Relaxed structures from a DFT study of the etch step (*O)3Si(CH3) + HF(g) → (*O)2SiF(CH3) + *OH (HF breaking the Si-O back bond) on amorphous SiO2 with 4.1 Si-CH3 per nm²

They can include metastable forms, forms that only their symmetry keeps from distorting, and reference structures, such as a clean host or a free molecule. Many lattices were held, and may come from another functional. Learned potentials proposed many of the starting structures, and made any amorphous part.

A slab (6 C, 1 F, 25 H, 54 O and 29 Si atoms), relaxed in r2SCAN+rVV10 with the first 34 atoms held:
115
Lattice="12.0481 0 0 -0.1842 12.0409 0 0 0 25" pbc="T T F"
H 6.495 8.504 6
H 1.397 2.37 6.221
H 5.891 4.253 6.189
H 11.44 11.547 6.235
O 0.269 11.591 6.618
O 0.771 2.226 6.933
O 8.161 3.645 7.092
H 10.633 4.226 7.212
Si 6.606 3.958 7.436
Si 6.571 8.685 7.449
Si 0.771 0.764 7.654
O 7.192 10.182 7.744
H 2.94 4.14 7.884
Si 9.444 3.98 8.027
O 5.941 2.668 8.148
O 7.549 7.546 8.092
O 5.076 8.57 8.086
O 2.237 0.405 8.21
O 6.488 5.182 8.481
O 9.145 0.083 8.704
O 11.695 0.874 8.784
O 9.067 5.368 8.81
O 3.884 10.753 8.875
O 9.703 2.679 8.951
Si 7.654 6.183 8.968
Si 7.948 10.878 9.001
Si 3.326 0.06 9.347
Si 10.2 1.178 9.301
Si 4.285 9.267 9.312
O 8.806 9.659 9.647
O 2.968 8.441 9.835
O 6.863 11.426 10.101
O 5.329 9.28 10.562
O 2.308 11.819 10.685
Si 2.998 4.308 9.334
O 2.985 5.902 9.473
O 4.469 1.165 9.659
Si 5.351 2.521 9.661
O 4.37 3.751 9.985
O 1.785 3.624 10.168
O 7.332 6.447 10.531
Si 2.85 7.029 10.595
O 6.519 2.622 10.803
O 10.331 1.091 10.904
Si 9.224 9.482 11.204
O 1.422 6.813 11.34
O 10.701 10.051 11.441
O 11.716 3.278 11.573
O 4.149 7.027 11.577
Si 1.29 3.342 11.688
O 9.046 7.969 11.709
Si 7.104 11.446 11.711
O 9.02 3.142 11.834
Si 10.453 2.34 11.933
Si 4.98 8.393 11.914
Si 7.581 2.395 12.001
Si 7.702 7.088 11.965
Si 2.031 0.32 12.133
O 7.926 0.832 12.068
O 8.202 10.349 12.096
O 1.976 1.953 12.215
O 0.344 11.854 12.36
O 6.427 7.968 12.51
O 1.666 4.593 12.68
O 5.881 11.224 12.743
Si 1.185 6.153 12.813
O 3.969 9.251 12.844
Si 11.459 10.609 12.753
O 8.064 6.004 13.088
O 0.324 9.354 13.203
O 2.806 11.669 13.246
O 10.752 1.791 13.412
O 7.014 2.717 13.512
O 11.737 6.19 13.458
H 5.756 3.858 13.633
F 5.069 4.494 13.738
O 1.966 7.211 13.792
Si 3.388 10.308 13.929
O 10.415 11.208 13.864
H 8.831 3.509 14.312
H 10.349 4.309 14.294
Si 1.172 8.55 14.328
Si 6 11.184 14.403
Si 10.327 0.668 14.5
H 7.164 9.093 14.646
Si 8.553 5.908 14.653
H 8.336 10.394 14.743
O 8.758 0.987 14.819
C 9.394 4.273 14.822
O 6.212 0.668 14.93
Si 7.346 1.804 14.896
O 2.268 9.594 14.862
O 4.574 10.652 14.946
Si 11.338 6.648 15.013
O 9.752 6.99 14.991
C 7.332 10.098 15.037
O 0.087 8.033 15.403
H 6.228 5.725 15.46
H 6.879 7.343 15.696
H 0.344 0.73 15.813
C 7.122 6.279 15.758
H 9.578 3.975 15.854
H 11.917 4.375 15.889
C 11.325 0.84 16.032
H 7.272 10.058 16.129
C 11.934 5.404 16.249
H 7.097 3.866 16.274
C 7.141 2.793 16.433
H 11.173 1.818 16.495
H 0.92 5.656 16.5
H 11.057 0.071 16.761
H 7.35 6.062 16.806
H 6.205 2.483 16.903
H 7.955 2.583 17.132
H 11.354 5.455 17.175

A slab (6 C, 1 F, 25 H, 54 O and 29 Si atoms), relaxed in r2SCAN+rVV10 with the first 34 atoms held:
115
Lattice="12.0481 0 0 -0.1842 12.0409 0 0 0 25" pbc="T T F"
H 6.495 8.504 6
H 1.397 2.37 6.221
H 5.891 4.253 6.189
H 11.44 11.547 6.235
O 0.269 11.591 6.618
O 0.771 2.226 6.933
O 8.161 3.645 7.092
H 10.633 4.226 7.212
Si 6.606 3.958 7.436
Si 6.571 8.685 7.449
Si 0.771 0.764 7.654
O 7.192 10.182 7.744
H 2.94 4.14 7.884
Si 9.444 3.98 8.027
O 5.941 2.668 8.148
O 7.549 7.546 8.092
O 5.076 8.57 8.086
O 2.237 0.405 8.21
O 6.488 5.182 8.481
O 9.145 0.083 8.704
O 11.695 0.874 8.784
O 9.067 5.368 8.81
O 3.884 10.753 8.875
O 9.703 2.679 8.951
Si 7.654 6.183 8.968
Si 7.948 10.878 9.001
Si 3.326 0.06 9.347
Si 10.2 1.178 9.301
Si 4.285 9.267 9.312
O 8.806 9.659 9.647
O 2.968 8.441 9.835
O 6.863 11.426 10.101
O 5.329 9.28 10.562
O 2.308 11.819 10.685
Si 2.946 4.271 9.356
O 2.964 5.869 9.508
Si 5.343 2.515 9.633
O 4.478 1.149 9.662
O 4.315 3.7 10.008
O 1.709 3.597 10.196
O 7.381 6.464 10.538
O 6.646 2.65 10.565
Si 2.852 7.028 10.598
O 10.256 1.017 10.901
Si 9.281 9.553 11.202
O 1.441 6.809 11.366
O 10.835 9.91 11.396
O 4.148 7.043 11.587
Si 1.275 3.268 11.737
Si 7.153 11.559 11.721
O 11.718 3.048 11.809
O 8.993 8.084 11.801
Si 7.5 2.58 11.936
O 9.044 3.12 11.856
Si 4.987 8.409 11.918
Si 10.367 2.17 12.039
Si 7.714 7.111 11.978
O 8.44 10.643 12.043
Si 2.066 0.301 12.142
O 7.645 1.008 12.22
O 2.06 1.929 12.25
O 0.364 11.844 12.32
O 6.417 7.948 12.506
O 1.663 4.551 12.687
Si 11.656 10.46 12.674
Si 1.205 6.114 12.816
O 6.028 11.08 12.787
O 4.036 9.256 12.909
O 0.681 9.296 13.007
O 6.686 3.335 13.108
H 6.794 4.296 13.112
O 8.03 5.985 13.089
O 2.818 11.646 13.267
O 11.738 6.186 13.402
O 10.394 1.454 13.476
O 2.03 7.097 13.846
O 10.711 10.879 13.929
Si 3.47 10.337 13.982
H 10.234 4.04 14.181
Si 1.306 8.51 14.286
Si 6.2 10.991 14.431
H 8.651 3.326 14.536
H 6.94 8.663 14.531
Si 10.757 0.337 14.605
Si 8.567 5.779 14.648
H 8.314 9.757 14.704
H 1.076 1.027 14.842
C 9.344 4.118 14.808
Si 11.344 6.668 14.945
O 2.387 9.537 14.911
O 4.664 10.811 14.95
O 9.739 6.897 14.97
C 7.266 9.598 14.977
O 6.958 0.327 15.076
O 0.066 8.097 15.245
C 0.239 0.813 15.511
H 6.439 5.123 15.632
O 9.536 0.275 15.67
H 6.57 6.888 15.655
H 9.633 3.948 15.848
C 7.128 5.96 15.791
H 11.873 4.427 15.881
H 0.053 1.714 16.105
H 7.207 9.49 16.063
H 0.55 0.02 16.196
Si 8.06 0.602 16.237
C -0.061 5.465 16.191
H 1.004 5.657 16.35
F 7.957 2.154 16.573
H 7.461 5.911 16.832
H 11.484 5.591 17.155
H 7.931 10.712 17.775
C 7.571 11.742 17.812
H 6.506 11.73 18.055
H 8.279 0.205 18.629

A slab (6 C, 1 F, 25 H, 54 O and 29 Si atoms), relaxed in r2SCAN+rVV10 with the first 34 atoms held:
115
Lattice="12.0481 0 0 -0.1842 12.0409 0 0 0 25" pbc="T T F"
H 6.495 8.504 6
H 1.397 2.37 6.221
H 5.891 4.253 6.189
H 11.44 11.547 6.235
O 0.269 11.591 6.618
O 0.771 2.226 6.933
O 8.161 3.645 7.092
H 10.633 4.226 7.212
Si 6.606 3.958 7.436
Si 6.571 8.685 7.449
Si 0.771 0.764 7.654
O 7.192 10.182 7.744
H 2.94 4.14 7.884
Si 9.444 3.98 8.027
O 5.941 2.668 8.148
O 7.549 7.546 8.092
O 5.076 8.57 8.086
O 2.237 0.405 8.21
O 6.488 5.182 8.481
O 9.145 0.083 8.704
O 11.695 0.874 8.784
O 9.067 5.368 8.81
O 3.884 10.753 8.875
O 9.703 2.679 8.951
Si 7.654 6.183 8.968
Si 7.948 10.878 9.001
Si 3.326 0.06 9.347
Si 10.2 1.178 9.301
Si 4.285 9.267 9.312
O 8.806 9.659 9.647
O 2.968 8.441 9.835
O 6.863 11.426 10.101
O 5.329 9.28 10.562
O 2.308 11.819 10.685
Si 2.991 4.306 9.335
O 2.981 5.9 9.48
O 4.471 1.164 9.658
Si 5.352 2.521 9.665
O 4.362 3.747 9.986
O 1.773 3.627 10.169
O 7.331 6.455 10.527
Si 2.848 7.031 10.597
O 6.513 2.628 10.81
O 10.334 1.087 10.902
Si 9.229 9.486 11.203
O 1.42 6.823 11.343
O 10.707 10.053 11.438
O 11.71 3.27 11.595
O 4.149 7.028 11.581
Si 1.283 3.34 11.691
O 9.05 7.974 11.713
Si 7.113 11.457 11.709
O 9.016 3.147 11.818
Si 10.438 2.334 11.936
Si 4.986 8.395 11.916
Si 7.572 2.411 12.018
Si 7.711 7.088 11.962
Si 2.032 0.322 12.134
O 7.927 0.843 12.058
O 8.208 10.355 12.095
O 1.982 1.956 12.211
O 0.343 11.863 12.367
O 6.431 7.962 12.512
O 1.662 4.6 12.678
O 5.895 11.225 12.748
Si 1.174 6.159 12.812
Si 11.46 10.614 12.752
O 3.983 9.248 12.857
O 8.07 5.987 13.067
O 0.337 9.363 13.194
O 2.81 11.662 13.238
O 10.715 1.771 13.414
O 7.042 2.721 13.529
O 11.725 6.202 13.451
O 1.958 7.207 13.801
Si 3.385 10.308 13.933
O 10.41 11.194 13.866
H 10.404 4.314 14.191
H 8.92 3.45 14.29
Si 1.166 8.554 14.328
Si 6.004 11.179 14.402
Si 10.305 0.65 14.508
Si 8.57 5.848 14.624
H 7.112 9.078 14.745
H 8.33 10.342 14.709
O 8.727 0.945 14.828
C 9.475 4.244 14.761
O 6.18 0.681 14.93
Si 7.346 1.821 14.887
O 2.271 9.586 14.866
O 4.573 10.663 14.947
Si 11.323 6.654 15.009
O 9.729 6.967 14.989
C 7.329 10.101 15.06
H 4.619 1.234 15.438
O 0.062 8.046 15.39
H 6.31 5.407 15.48
H 6.707 7.122 15.565
F 3.842 1.669 15.742
C 7.108 6.116 15.718
H 0.319 0.748 15.823
H 9.725 3.961 15.783
H -0.006 4.411 15.845
C 11.297 0.828 16.041
H 7.312 10.132 16.154
C 11.927 5.417 16.25
H 11.123 1.796 16.518
C 7.11 2.749 16.452
H 6.076 3.105 16.497
H 7.774 3.591 16.622
H 0.857 5.749 16.61
H 11.046 0.044 16.76
H 7.356 6.017 16.778
H 11.264 5.361 17.118
H 7.24 2.036 17.272

A slab (6 C, 1 F, 25 H, 54 O and 29 Si atoms), relaxed in r2SCAN+rVV10 with the first 34 atoms held:
115
Lattice="12.0481 0 0 -0.1842 12.0409 0 0 0 25" pbc="T T F"
H 6.495 8.504 6
H 1.397 2.37 6.221
H 5.891 4.253 6.189
H 11.44 11.547 6.235
O 0.269 11.591 6.618
O 0.771 2.226 6.933
O 8.161 3.645 7.092
H 10.633 4.226 7.212
Si 6.606 3.958 7.436
Si 6.571 8.685 7.449
Si 0.771 0.764 7.654
O 7.192 10.182 7.744
H 2.94 4.14 7.884
Si 9.444 3.98 8.027
O 5.941 2.668 8.148
O 7.549 7.546 8.092
O 5.076 8.57 8.086
O 2.237 0.405 8.21
O 6.488 5.182 8.481
O 9.145 0.083 8.704
O 11.695 0.874 8.784
O 9.067 5.368 8.81
O 3.884 10.753 8.875
O 9.703 2.679 8.951
Si 7.654 6.183 8.968
Si 7.948 10.878 9.001
Si 3.326 0.06 9.347
Si 10.2 1.178 9.301
Si 4.285 9.267 9.312
O 8.806 9.659 9.647
O 2.968 8.441 9.835
O 6.863 11.426 10.101
O 5.329 9.28 10.562
O 2.308 11.819 10.685
Si 2.997 4.309 9.335
O 2.984 5.902 9.476
O 4.47 1.164 9.658
Si 5.35 2.521 9.661
O 4.369 3.75 9.985
O 1.783 3.626 10.169
O 7.33 6.45 10.529
Si 2.85 7.031 10.597
O 6.517 2.622 10.803
O 10.328 1.086 10.903
Si 9.223 9.482 11.205
O 1.422 6.819 11.342
O 10.698 10.053 11.441
O 11.713 3.273 11.572
O 4.15 7.028 11.579
Si 1.287 3.343 11.689
O 9.044 7.969 11.713
Si 7.101 11.446 11.712
O 9.019 3.14 11.824
Si 10.45 2.336 11.931
Si 4.98 8.396 11.917
Si 7.58 2.397 12.001
Si 7.701 7.087 11.965
Si 2.027 0.321 12.132
O 7.919 0.833 12.077
O 8.2 10.349 12.096
O 1.975 1.955 12.215
O 0.339 11.86 12.359
O 6.427 7.968 12.511
O 1.653 4.598 12.682
O 5.879 11.215 12.741
Si 1.177 6.159 12.813
O 3.967 9.25 12.847
Si 11.452 10.617 12.753
O 8.055 5.991 13.077
O 0.321 9.365 13.205
O 2.798 11.667 13.247
O 10.743 1.787 13.41
O 7.021 2.731 13.512
O 11.726 6.204 13.451
H 5.67 3.763 13.685
O 1.956 7.214 13.798
F 4.924 4.303 13.878
Si 3.382 10.308 13.932
O 10.403 11.212 13.862
H 10.372 4.332 14.192
H 8.892 3.469 14.297
Si 1.161 8.555 14.33
Si 5.994 11.186 14.403
Si 10.321 0.67 14.506
Si 8.555 5.873 14.638
H 7.141 9.088 14.686
H 8.327 10.379 14.734
O 8.757 1.004 14.841
C 9.447 4.261 14.769
O 6.205 0.675 14.912
Si 7.337 1.814 14.895
O 2.263 9.593 14.865
O 4.568 10.654 14.947
Si 11.322 6.655 15.007
O 9.732 6.978 14.988
C 7.324 10.102 15.048
O 0.066 8.043 15.398
H 6.261 5.549 15.467
H 6.79 7.219 15.647
C 7.111 6.178 15.743
H 0.349 0.694 15.794
H 9.704 3.97 15.787
H -0.059 4.398 15.848
C 11.336 0.827 16.028
H 7.279 10.088 16.141
C 11.923 5.412 16.243
C 7.059 2.79 16.423
H 6.063 3.241 16.372
H 11.211 1.808 16.494
H 7.78 3.571 16.642
H 0.876 5.715 16.563
H 11.061 0.063 16.76
H 7.356 6.006 16.795
H 11.289 5.393 17.135
H 7.052 2.079 17.255

A slab (6 C, 1 F, 25 H, 54 O and 29 Si atoms), relaxed in r2SCAN+rVV10 with the first 34 atoms held:
115
Lattice="12.0481 0 0 -0.1842 12.0409 0 0 0 25" pbc="T T F"
H 6.495 8.504 6
H 1.397 2.37 6.221
H 5.891 4.253 6.189
H 11.44 11.547 6.235
O 0.269 11.591 6.618
O 0.771 2.226 6.933
O 8.161 3.645 7.092
H 10.633 4.226 7.212
Si 6.606 3.958 7.436
Si 6.571 8.685 7.449
Si 0.771 0.764 7.654
O 7.192 10.182 7.744
H 2.94 4.14 7.884
Si 9.444 3.98 8.027
O 5.941 2.668 8.148
O 7.549 7.546 8.092
O 5.076 8.57 8.086
O 2.237 0.405 8.21
O 6.488 5.182 8.481
O 9.145 0.083 8.704
O 11.695 0.874 8.784
O 9.067 5.368 8.81
O 3.884 10.753 8.875
O 9.703 2.679 8.951
Si 7.654 6.183 8.968
Si 7.948 10.878 9.001
Si 3.326 0.06 9.347
Si 10.2 1.178 9.301
Si 4.285 9.267 9.312
O 8.806 9.659 9.647
O 2.968 8.441 9.835
O 6.863 11.426 10.101
O 5.329 9.28 10.562
O 2.308 11.819 10.685
Si 2.997 4.307 9.335
O 2.987 5.901 9.481
O 4.468 1.164 9.656
Si 5.354 2.517 9.665
O 4.367 3.747 9.987
O 1.779 3.628 10.169
O 7.331 6.452 10.528
Si 2.848 7.032 10.597
O 6.508 2.608 10.817
O 10.335 1.089 10.901
Si 9.224 9.485 11.204
O 1.418 6.819 11.338
O 10.701 10.057 11.44
O 11.71 3.275 11.587
O 4.146 7.029 11.585
Si 1.283 3.344 11.689
O 9.05 7.972 11.71
Si 7.106 11.453 11.712
O 9.009 3.153 11.79
Si 10.431 2.347 11.92
Si 4.983 8.398 11.917
Si 7.577 2.401 12.019
Si 7.709 7.088 11.963
Si 2.028 0.323 12.132
O 7.936 0.834 12.081
O 8.2 10.349 12.094
O 1.977 1.959 12.216
O 0.336 11.871 12.364
O 6.427 7.96 12.51
O 1.66 4.601 12.681
O 5.881 11.222 12.739
Si 1.171 6.164 12.81
O 3.973 9.252 12.849
Si 11.453 10.622 12.753
O 8.069 5.992 13.072
O 0.327 9.374 13.203
O 2.798 11.669 13.246
O 10.681 1.799 13.406
O 7.077 2.725 13.535
O 11.724 6.205 13.451
O 1.956 7.215 13.794
Si 3.388 10.313 13.933
O 10.4 11.216 13.859
H 10.395 4.328 14.209
H 8.906 3.475 14.293
Si 1.165 8.56 14.329
Si 6.005 11.183 14.403
Si 10.345 0.673 14.513
Si 8.566 5.868 14.633
H 7.127 9.071 14.661
H 8.33 10.344 14.716
C 9.463 4.261 14.775
O 6.236 0.669 14.917
Si 7.341 1.833 14.906
O 2.27 9.593 14.864
O 4.572 10.666 14.945
O 8.783 0.983 14.963
Si 11.324 6.658 15.011
O 9.733 6.98 14.989
C 7.323 10.08 15.032
O 0.069 8.046 15.394
H 6.292 5.472 15.469
H 6.729 7.177 15.574
H 0.431 0.725 15.687
C 7.104 6.16 15.719
H 9.704 3.968 15.796
H -0.024 4.407 15.839
C 11.431 0.845 15.981
H 7.286 10.062 16.125
C 11.93 5.414 16.245
C 7.064 2.788 16.448
H 6.04 3.171 16.436
H 11.318 1.825 16.451
H 8.67 0.29 16.583
H 7.739 3.618 16.634
H 0.869 5.735 16.59
H 11.205 0.085 16.733
H 7.343 6.046 16.78
H 11.281 5.368 17.125
H 7.141 2.085 17.283
F 8.418 12.023 17.469

A slab (6 C, 1 F, 25 H, 54 O and 29 Si atoms), relaxed in r2SCAN+rVV10 with the first 34 atoms held:
115
Lattice="12.0481 0 0 -0.1842 12.0409 0 0 0 25" pbc="T T F"
H 6.495 8.504 6
H 1.397 2.37 6.221
H 5.891 4.253 6.189
H 11.44 11.547 6.235
O 0.269 11.591 6.618
O 0.771 2.226 6.933
O 8.161 3.645 7.092
H 10.633 4.226 7.212
Si 6.606 3.958 7.436
Si 6.571 8.685 7.449
Si 0.771 0.764 7.654
O 7.192 10.182 7.744
H 2.94 4.14 7.884
Si 9.444 3.98 8.027
O 5.941 2.668 8.148
O 7.549 7.546 8.092
O 5.076 8.57 8.086
O 2.237 0.405 8.21
O 6.488 5.182 8.481
O 9.145 0.083 8.704
O 11.695 0.874 8.784
O 9.067 5.368 8.81
O 3.884 10.753 8.875
O 9.703 2.679 8.951
Si 7.654 6.183 8.968
Si 7.948 10.878 9.001
Si 3.326 0.06 9.347
Si 10.2 1.178 9.301
Si 4.285 9.267 9.312
O 8.806 9.659 9.647
O 2.968 8.441 9.835
O 6.863 11.426 10.101
O 5.329 9.28 10.562
O 2.308 11.819 10.685
Si 2.996 4.308 9.335
O 2.983 5.902 9.475
O 4.47 1.164 9.659
Si 5.35 2.521 9.661
O 4.368 3.75 9.985
O 1.782 3.624 10.169
O 7.332 6.45 10.53
Si 2.85 7.03 10.596
O 6.517 2.624 10.802
O 10.329 1.086 10.904
Si 9.224 9.482 11.204
O 1.423 6.818 11.342
O 10.7 10.053 11.441
O 11.714 3.271 11.577
O 4.151 7.027 11.578
Si 1.289 3.341 11.69
O 9.046 7.97 11.714
Si 7.101 11.445 11.711
O 9.02 3.138 11.827
Si 10.451 2.334 11.934
Si 4.98 8.395 11.916
Si 7.58 2.397 11.999
Si 7.703 7.088 11.966
Si 2.029 0.32 12.133
O 7.919 0.833 12.073
O 8.201 10.35 12.096
O 1.977 1.953 12.216
O 0.341 11.858 12.362
O 6.427 7.967 12.512
O 1.656 4.596 12.681
O 5.879 11.214 12.741
Si 1.179 6.157 12.812
O 3.966 9.248 12.846
Si 11.453 10.614 12.755
O 8.058 5.994 13.08
O 0.32 9.361 13.206
O 2.802 11.666 13.247
O 10.743 1.783 13.413
O 11.727 6.202 13.45
O 7.016 2.729 13.509
H 5.678 3.762 13.687
O 1.957 7.211 13.798
F 4.941 4.314 13.886
Si 3.383 10.305 13.931
O 10.404 11.209 13.864
H 10.372 4.326 14.187
H 8.889 3.467 14.299
Si 1.162 8.552 14.331
Si 5.993 11.184 14.403
Si 10.312 0.666 14.506
Si 8.558 5.87 14.64
H 7.127 9.084 14.706
H 8.325 10.366 14.714
O 8.745 0.997 14.83
C 9.449 4.257 14.768
O 6.196 0.674 14.912
Si 7.33 1.811 14.891
O 2.263 9.591 14.865
O 4.569 10.648 14.947
Si 11.327 6.65 15.008
O 9.737 6.972 14.994
C 7.324 10.102 15.048
O 0.07 8.038 15.401
H 6.264 5.549 15.467
C 7.117 6.17 15.75
H 6.802 7.214 15.666
H 0.317 0.689 15.837
H 9.707 3.968 15.786
H 11.975 4.386 15.85
C 11.299 0.824 16.044
H 7.295 10.108 16.142
C 11.938 5.405 16.237
C 7.063 2.785 16.421
H 6.064 3.231 16.381
H 11.163 1.806 16.505
H 0.904 5.693 16.526
H 7.781 3.571 16.633
H 11.004 0.063 16.772
H 7.362 5.985 16.799
H 11.328 5.407 17.145
H 7.068 2.074 17.253

A slab (6 C, 1 F, 25 H, 54 O and 29 Si atoms), relaxed in r2SCAN+rVV10 with the first 34 atoms held:
115
Lattice="12.0481 0 0 -0.1842 12.0409 0 0 0 25" pbc="T T F"
H 6.495 8.504 6
H 1.397 2.37 6.221
H 5.891 4.253 6.189
H 11.44 11.547 6.235
O 0.269 11.591 6.618
O 0.771 2.226 6.933
O 8.161 3.645 7.092
H 10.633 4.226 7.212
Si 6.606 3.958 7.436
Si 6.571 8.685 7.449
Si 0.771 0.764 7.654
O 7.192 10.182 7.744
H 2.94 4.14 7.884
Si 9.444 3.98 8.027
O 5.941 2.668 8.148
O 7.549 7.546 8.092
O 5.076 8.57 8.086
O 2.237 0.405 8.21
O 6.488 5.182 8.481
O 9.145 0.083 8.704
O 11.695 0.874 8.784
O 9.067 5.368 8.81
O 3.884 10.753 8.875
O 9.703 2.679 8.951
Si 7.654 6.183 8.968
Si 7.948 10.878 9.001
Si 3.326 0.06 9.347
Si 10.2 1.178 9.301
Si 4.285 9.267 9.312
O 8.806 9.659 9.647
O 2.968 8.441 9.835
O 6.863 11.426 10.101
O 5.329 9.28 10.562
O 2.308 11.819 10.685
Si 2.948 4.286 9.352
O 2.996 5.88 9.513
Si 5.341 2.516 9.643
O 4.482 1.146 9.66
O 4.308 3.697 10.006
O 1.7 3.626 10.181
O 7.341 6.457 10.529
Si 2.862 7.034 10.607
O 6.577 2.648 10.679
O 10.27 1.063 10.903
Si 9.247 9.496 11.205
O 1.442 6.809 11.355
O 10.773 9.934 11.422
O 4.147 7.065 11.612
Si 1.246 3.301 11.716
O 9.024 8.001 11.744
Si 7.138 11.512 11.708
O 11.683 3.134 11.765
O 9 3.146 11.912
Si 5.008 8.419 11.936
Si 10.361 2.224 12.035
Si 7.509 2.491 11.99
Si 7.713 7.076 11.975
Si 2.008 0.305 12.117
O 7.834 0.925 12.137
O 8.303 10.472 12.08
O 1.999 1.935 12.216
O 0.313 11.85 12.281
O 6.446 7.966 12.521
O 1.668 4.561 12.683
Si 11.598 10.487 12.692
O 5.918 11.243 12.74
Si 1.198 6.126 12.811
O 4.074 9.287 12.934
O 0.624 9.324 13.036
O 8.064 5.957 13.064
O 2.752 11.651 13.249
O 6.685 2.985 13.295
O 11.735 6.185 13.399
O 10.463 1.533 13.475
H 3.761 1.984 13.847
O 2.019 7.124 13.827
O 10.658 10.945 13.932
Si 3.437 10.36 13.972
Si 1.277 8.522 14.291
H 10.212 4.055 14.37
Si 6.073 11.317 14.392
Si 10.727 0.405 14.628
Si 6.044 2.339 14.648
H 8.647 3.311 14.606
H 3.945 3.558 14.613
Si 8.52 5.8 14.64
C 4.228 2.503 14.683
H 6.987 9.136 14.748
H 8.313 10.294 14.704
O 6.606 0.815 14.826
C 9.273 4.136 14.922
Si 11.332 6.656 14.946
O 2.374 9.544 14.902
O 4.584 10.948 14.939
H 1.115 0.712 14.965
O 9.733 6.884 14.959
C 7.296 10.137 15.061
O 0.058 8.083 15.259
H 8.597 0.643 15.379
H 6.203 5.62 15.443
C 0.211 0.781 15.576
H 3.818 2.093 15.61
H 6.82 7.264 15.647
O 9.492 0.437 15.675
C 7.081 6.206 15.721
F 6.642 3.125 15.893
H 11.845 4.408 15.885
H 0.161 1.79 15.993
H 9.487 3.996 15.986
C -0.07 5.448 16.185
H 7.306 10.174 16.154
H 1.001 5.627 16.324
H 0.319 0.082 16.41
H 7.308 5.989 16.769
H 11.495 5.586 17.156

A slab (6 C, 1 F, 25 H, 54 O and 29 Si atoms), relaxed in r2SCAN+rVV10 with the first 34 atoms held:
115
Lattice="12.0481 0 0 -0.1842 12.0409 0 0 0 25" pbc="T T F"
H 6.495 8.504 6
H 1.397 2.37 6.221
H 5.891 4.253 6.189
H 11.44 11.547 6.235
O 0.269 11.591 6.618
O 0.771 2.226 6.933
O 8.161 3.645 7.092
H 10.633 4.226 7.212
Si 6.606 3.958 7.436
Si 6.571 8.685 7.449
Si 0.771 0.764 7.654
O 7.192 10.182 7.744
H 2.94 4.14 7.884
Si 9.444 3.98 8.027
O 5.941 2.668 8.148
O 7.549 7.546 8.092
O 5.076 8.57 8.086
O 2.237 0.405 8.21
O 6.488 5.182 8.481
O 9.145 0.083 8.704
O 11.695 0.874 8.784
O 9.067 5.368 8.81
O 3.884 10.753 8.875
O 9.703 2.679 8.951
Si 7.654 6.183 8.968
Si 7.948 10.878 9.001
Si 3.326 0.06 9.347
Si 10.2 1.178 9.301
Si 4.285 9.267 9.312
O 8.806 9.659 9.647
O 2.968 8.441 9.835
O 6.863 11.426 10.101
O 5.329 9.28 10.562
O 2.308 11.819 10.685
Si 2.947 4.286 9.352
O 2.993 5.88 9.515
Si 5.34 2.516 9.643
O 4.481 1.146 9.66
O 4.308 3.697 10.005
O 1.699 3.626 10.182
O 7.342 6.458 10.53
Si 2.861 7.035 10.609
O 6.576 2.65 10.679
O 10.271 1.062 10.903
Si 9.25 9.497 11.204
O 1.441 6.808 11.358
O 10.777 9.932 11.416
O 4.146 7.066 11.613
Si 1.246 3.302 11.717
O 9.025 8.003 11.744
Si 7.14 11.512 11.707
O 11.683 3.133 11.768
O 9.001 3.146 11.911
Si 5.008 8.42 11.937
Si 10.361 2.222 12.036
Si 7.509 2.491 11.989
Si 7.714 7.077 11.976
Si 2.01 0.306 12.117
O 7.835 0.926 12.134
O 8.307 10.474 12.079
O 2.001 1.936 12.217
O 0.314 11.851 12.28
O 6.446 7.967 12.521
O 1.668 4.56 12.685
Si 11.602 10.485 12.687
O 5.921 11.241 12.74
Si 1.199 6.126 12.815
O 4.076 9.29 12.935
O 0.631 9.324 13.029
O 8.064 5.961 13.067
O 2.755 11.654 13.249
O 6.688 2.982 13.296
O 11.737 6.182 13.407
O 10.46 1.529 13.477
H 3.773 2.032 13.819
O 2.019 7.124 13.831
O 10.659 10.939 13.925
Si 3.438 10.364 13.973
Si 1.279 8.525 14.289
H 10.231 4.064 14.366
Si 6.078 11.312 14.392
Si 10.729 0.398 14.624
H 8.666 3.31 14.57
Si 8.524 5.796 14.641
Si 6.055 2.331 14.652
C 4.238 2.489 14.693
H 3.954 3.545 14.701
H 6.976 9.125 14.731
H 8.311 10.275 14.713
O 6.62 0.807 14.827
H 1.082 0.924 14.909
C 9.284 4.132 14.907
O 2.375 9.547 14.902
O 4.587 10.952 14.939
Si 11.333 6.661 14.952
O 9.733 6.884 14.966
C 7.29 10.119 15.058
O 0.057 8.091 15.256
H 8.6 0.628 15.382
H 6.177 5.7 15.376
C 0.219 0.774 15.564
H 3.828 2.01 15.586
O 9.496 0.421 15.674
C 7.087 6.19 15.731
H 6.903 7.266 15.765
F 6.657 3.119 15.893
H 11.809 4.426 15.946
H 9.483 3.977 15.972
H 0.085 1.683 16.156
C -0.068 5.47 16.205
H 7.288 10.146 16.152
H 1.01 5.622 16.312
H 0.276 12 16.252
H 7.27 5.847 16.753
H 11.527 5.657 17.183
